Relaxed structures from a DFT study of an adlayer of CH3O on Si-terminated NiSi2(111)

They can include metastable forms and reference structures, such as a clean host or a free molecule. Learned potentials proposed many of the starting structures, and made any amorphous part.

A slab (C14H42Ni36O14Si72), relaxed in rev-vdW-DF2 with the first 54 atoms held:
178
Lattice="11.5344 0 0 -5.7672 9.9891 0 0 0 27.5" pbc="T T F"
Si 0 2.22 6
Si 3.845 2.22 6
Si 7.69 2.22 6
Si -1.922 5.55 6
Si 1.922 5.55 6
Si 5.767 5.55 6
Si -3.845 8.879 6
Si 0 8.879 6
Si 3.845 8.879 6
Ni 1.922 1.11 6.785
Ni 5.767 1.11 6.785
Ni 9.612 1.11 6.785
Ni 0 4.44 6.785
Ni 3.845 4.44 6.785
Ni 7.69 4.44 6.785
Ni -1.922 7.769 6.785
Ni 1.922 7.769 6.785
Ni 5.767 7.769 6.785
Si 0 0 7.57
Si 3.845 0 7.57
Si 7.69 0 7.57
Si -1.922 3.33 7.57
Si 1.922 3.33 7.57
Si 5.767 3.33 7.57
Si -3.845 6.659 7.57
Si 0 6.659 7.57
Si 3.845 6.659 7.57
Si 1.922 1.11 9.139
Si 5.767 1.11 9.139
Si 9.612 1.11 9.139
Si 0 4.44 9.139
Si 3.845 4.44 9.139
Si 7.69 4.44 9.139
Si -1.922 7.769 9.139
Si 1.922 7.769 9.139
Si 5.767 7.769 9.139
Ni 0 0 9.924
Ni 3.845 0 9.924
Ni 7.69 0 9.924
Ni -1.922 3.33 9.924
Ni 1.922 3.33 9.924
Ni 5.767 3.33 9.924
Ni -3.845 6.659 9.924
Ni 0 6.659 9.924
Ni 3.845 6.659 9.924
Si 0 2.22 10.709
Si 3.845 2.22 10.709
Si 7.69 2.22 10.709
Si -1.922 5.55 10.709
Si 1.922 5.55 10.709
Si 5.767 5.55 10.709
Si -3.845 8.879 10.709
Si 0 8.879 10.709
Si 3.845 8.879 10.709
Si 3.878 0.005 12.3
Si 7.696 0.019 12.28
Si -1.912 3.322 12.283
Si 1.949 3.293 12.279
Si 5.809 3.349 12.289
Si -3.814 6.624 12.285
Si 0.021 6.613 12.307
Si 3.844 6.654 12.289
Si 5.767 9.968 12.269
Ni -0.015 2.175 13.018
Ni -3.841 8.851 13.014
Ni 0.028 8.861 13.014
Ni 3.831 8.912 13.037
Ni 7.723 2.23 13.056
Ni 3.912 2.25 13.073
Ni -1.915 5.519 13.109
Ni 1.944 5.474 13.054
Ni 5.783 5.577 13.055
Si 1.95 1.116 13.729
Si -1.896 7.738 13.839
Si 1.937 7.717 13.82
Si 5.839 1.096 13.881
Si 0.011 4.38 13.9
Si 5.761 7.811 13.865
Si 9.594 1.114 13.97
Si 3.914 4.449 14.004
Si 7.665 4.416 13.983
Si 0.102 2.118 15.386
Si 5.728 5.713 15.429
Si 0.047 8.747 15.402
Si 3.811 8.833 15.416
Si -3.704 8.908 15.38
Si 7.695 2.19 15.544
Si 4.132 2.38 15.545
Si 1.969 5.375 15.453
Si -1.919 5.343 15.581
Ni 2.202 1.162 15.934
Ni 5.808 0.935 16.131
Ni -1.844 7.606 16.081
Ni 1.981 7.563 16.069
Ni 5.857 7.96 16.124
Ni 9.692 0.997 16.236
Ni 0.063 4.227 16.205
Ni 7.447 4.424 16.281
Ni 4.022 4.571 16.436
Si 7.686 6.641 16.809
Si 0.382 0.158 16.886
Si 2.125 3.243 16.96
Si 0.135 6.429 16.953
Si 1.772 9.69 16.993
Si 3.897 0.521 17.384
Si 3.462 6.497 17.544
O -2.161 8.847 17.727
O 4.779 7.56 17.912
O 9.946 2.072 17.987
Si -0.934 3.678 18.206
Si 5.73 4.272 18.19
H 4.41 9.571 18.194
O -3.804 6.733 18.445
O 0.83 0.333 18.481
O -2.379 4.469 18.5
H 7.967 2.111 18.649
O 2.087 2.886 18.577
O 0.056 5.933 18.579
H -0.366 8.338 18.576
O 1.574 9.162 18.605
H -1.741 7.201 18.801
C -1.433 8.242 18.789
C 4.384 8.636 18.767
O 4.067 1.077 18.947
C 8.951 1.739 18.959
O 2.739 6.44 19.044
H 8.941 0.659 19.058
O 6.068 2.88 19.072
H 3.359 8.518 19.099
H -3.971 8.658 19.141
H 6.222 0.729 19.314
O 5.473 5.351 19.5
C -4.152 7.632 19.459
C 2.477 3.718 19.643
H 3.545 3.968 19.575
H 1.901 4.636 19.63
H 5.059 8.697 19.619
O -0.272 3.53 19.729
H 7.643 5.017 19.701
H 6.328 7.505 19.693
C 1.056 9.896 19.698
C 0.41 0.693 19.773
H 10.868 0.86 19.843
C 8.679 4.721 19.804
H -1.659 8.693 19.755
H 9.2 2.159 19.942
C 0.21 6.438 19.89
H 0.775 7.368 19.892
H 2.661 0.017 20.077
H 0.926 1.612 20.052
C 3.48 0.73 20.18
H -2.313 5.545 20.29
H 0.424 9.234 20.312
H 7.627 0.277 20.358
H -0.767 6.6 20.369
C 3.088 6.711 20.376
H -3.558 7.396 20.36
C 5.87 2.687 20.467
H 8.734 3.842 20.46
H 0.742 5.694 20.491
H 4.128 7.006 20.487
H -5.09 9.881 20.488
H 2.292 3.193 20.591
H 3.098 1.625 20.682
H 5.719 1.631 20.681
H 4.241 0.286 20.849
H 4.984 3.209 20.838
H 2.464 7.532 20.775
C 5.722 5.453 20.897
H 6.758 3.011 21.033
H 2.907 5.819 21.001
C -0.445 3.437 21.113
H 6.646 4.962 21.221
H 5.815 6.512 21.179
H -1.083 2.581 21.408
H -0.883 4.351 21.547
H 4.889 5.032 21.481
H 0.538 3.283 21.593

A slab (C14H42Ni36O14Si72), relaxed in rev-vdW-DF2 with the first 54 atoms held:
178
Lattice="11.5344 0 0 -5.7672 9.9891 0 0 0 27.5" pbc="T T F"
Si 0 2.22 6
Si 3.845 2.22 6
Si 7.69 2.22 6
Si -1.922 5.55 6
Si 1.922 5.55 6
Si 5.767 5.55 6
Si -3.845 8.879 6
Si 0 8.879 6
Si 3.845 8.879 6
Ni 1.922 1.11 6.785
Ni 5.767 1.11 6.785
Ni 9.612 1.11 6.785
Ni 0 4.44 6.785
Ni 3.845 4.44 6.785
Ni 7.69 4.44 6.785
Ni -1.922 7.769 6.785
Ni 1.922 7.769 6.785
Ni 5.767 7.769 6.785
Si 0 0 7.57
Si 3.845 0 7.57
Si 7.69 0 7.57
Si -1.922 3.33 7.57
Si 1.922 3.33 7.57
Si 5.767 3.33 7.57
Si -3.845 6.659 7.57
Si 0 6.659 7.57
Si 3.845 6.659 7.57
Si 1.922 1.11 9.139
Si 5.767 1.11 9.139
Si 9.612 1.11 9.139
Si 0 4.44 9.139
Si 3.845 4.44 9.139
Si 7.69 4.44 9.139
Si -1.922 7.769 9.139
Si 1.922 7.769 9.139
Si 5.767 7.769 9.139
Ni 0 0 9.924
Ni 3.845 0 9.924
Ni 7.69 0 9.924
Ni -1.922 3.33 9.924
Ni 1.922 3.33 9.924
Ni 5.767 3.33 9.924
Ni -3.845 6.659 9.924
Ni 0 6.659 9.924
Ni 3.845 6.659 9.924
Si 0 2.22 10.709
Si 3.845 2.22 10.709
Si 7.69 2.22 10.709
Si -1.922 5.55 10.709
Si 1.922 5.55 10.709
Si 5.767 5.55 10.709
Si -3.845 8.879 10.709
Si 0 8.879 10.709
Si 3.845 8.879 10.709
Si 7.761 0.019 12.276
Si -1.908 3.33 12.269
Si 1.941 3.313 12.298
Si 5.825 3.317 12.294
Si -3.826 6.635 12.272
Si 0.008 6.66 12.291
Si 3.854 6.65 12.288
Si -5.746 9.972 12.263
Si -1.888 9.977 12.292
Ni -0.015 2.198 13.035
Ni 1.898 5.532 13.048
Ni 5.799 5.544 13.021
Ni -3.831 8.845 13.031
Ni 0.081 8.904 13.017
Ni 3.893 2.199 13.05
Ni 7.756 2.219 13.109
Ni -1.919 5.529 13.081
Ni 3.902 8.87 13.064
Si 1.903 1.104 13.801
Si 3.88 4.461 13.831
Si -1.854 7.778 13.769
Si 5.843 1.125 13.927
Si -0.013 4.397 13.908
Si 1.984 7.785 13.905
Si 7.698 4.449 14.015
Si 5.798 7.736 13.977
Si 9.623 1.078 14.074
Si -0.067 2.228 15.437
Si 3.831 2.235 15.395
Si 1.904 5.583 15.412
Si 5.811 5.604 15.415
Si -3.761 8.879 15.377
Si 0.143 8.99 15.412
Si 7.7 2.285 15.536
Si -1.864 5.616 15.506
Si 3.995 8.892 15.466
Ni -1.776 7.896 15.989
Ni 1.898 1.12 16.053
Ni 3.838 4.519 16.1
Ni 5.72 1.275 16.243
Ni 0.061 4.51 16.179
Ni 2.018 7.776 16.204
Ni 7.808 4.594 16.344
Ni 6.006 7.85 16.342
Ni 9.515 1.169 16.453
Si 3.812 0.059 16.843
Si 1.988 3.311 16.815
Si 0.056 6.825 16.983
Si -3.507 6.833 17.062
Si 5.057 3.213 17.465
Si 3.393 6.338 17.472
Si -5.022 9.834 17.546
Si 9.215 3.243 17.614
Si 2.261 9.535 17.562
O 6.474 4.058 17.901
O 4.856 7.106 17.939
O 6.637 0.466 17.963
O 10.727 0.464 17.965
O -0.712 3.752 17.962
O 3.89 0.321 18.486
O 1.995 3.421 18.464
O -0.34 6.851 18.609
O -3.297 7.093 18.712
H 6.706 5.828 18.865
O 2.64 6.058 18.926
H 6.692 2.278 18.953
O 4.449 2.929 18.982
O -4.401 9.528 19.049
C 6.27 4.865 19.061
O 2.71 9.003 19.112
C 6.741 1.219 19.172
H 0.913 1.842 19.194
O 8.65 3.304 19.217
H 0.574 4.758 19.153
H 5.204 5.003 19.235
H -0.361 9.158 19.228
H 9.343 1.039 19.317
C 10.421 0.969 19.256
H 2.653 1.657 19.312
C -0.399 4.296 19.253
C 5.128 7.549 19.272
H -1.974 8.431 19.291
H -0.707 1.968 19.382
C 1.837 2.375 19.385
H 6.206 7.52 19.408
H 4.764 8.565 19.391
C -1.417 9.357 19.408
H 7.699 1.048 19.65
H -1.147 5.021 19.553
H 1.257 7.503 19.716
H -2.883 5.39 19.799
H 5.957 0.906 19.857
H 6.726 4.398 19.938
C -3.04 6.459 19.939
C 0.281 7.055 19.856
H 10.793 0.318 20.05
H -0.337 3.501 20.008
H 4.639 6.913 20.013
C 2.863 5.531 20.206
C 4.599 2.721 20.354
H 1.788 2.801 20.403
H 2.194 4.68 20.385
H 3.889 5.184 20.36
H 0.396 6.111 20.407
H -2.156 6.903 20.415
C -4.382 9.521 20.442
H -1.547 9.754 20.431
H -0.349 7.699 20.488
C 2.567 9.116 20.511
H 4.315 1.693 20.623
C 8.749 3.105 20.598
H 7.639 6.599 20.629
H 5.623 2.902 20.717
H -3.486 8.995 20.797
H 1.515 9.175 20.829
H 8.856 0.009 20.922
H 1.406 0.555 20.858
H 9.523 2.377 20.893
H 3.929 3.389 20.913
H 6.277 9.002 20.877
H 7.785 2.742 21.001
H 2.648 6.296 20.972
H 3.021 8.23 20.981
H 8.989 4.051 21.118
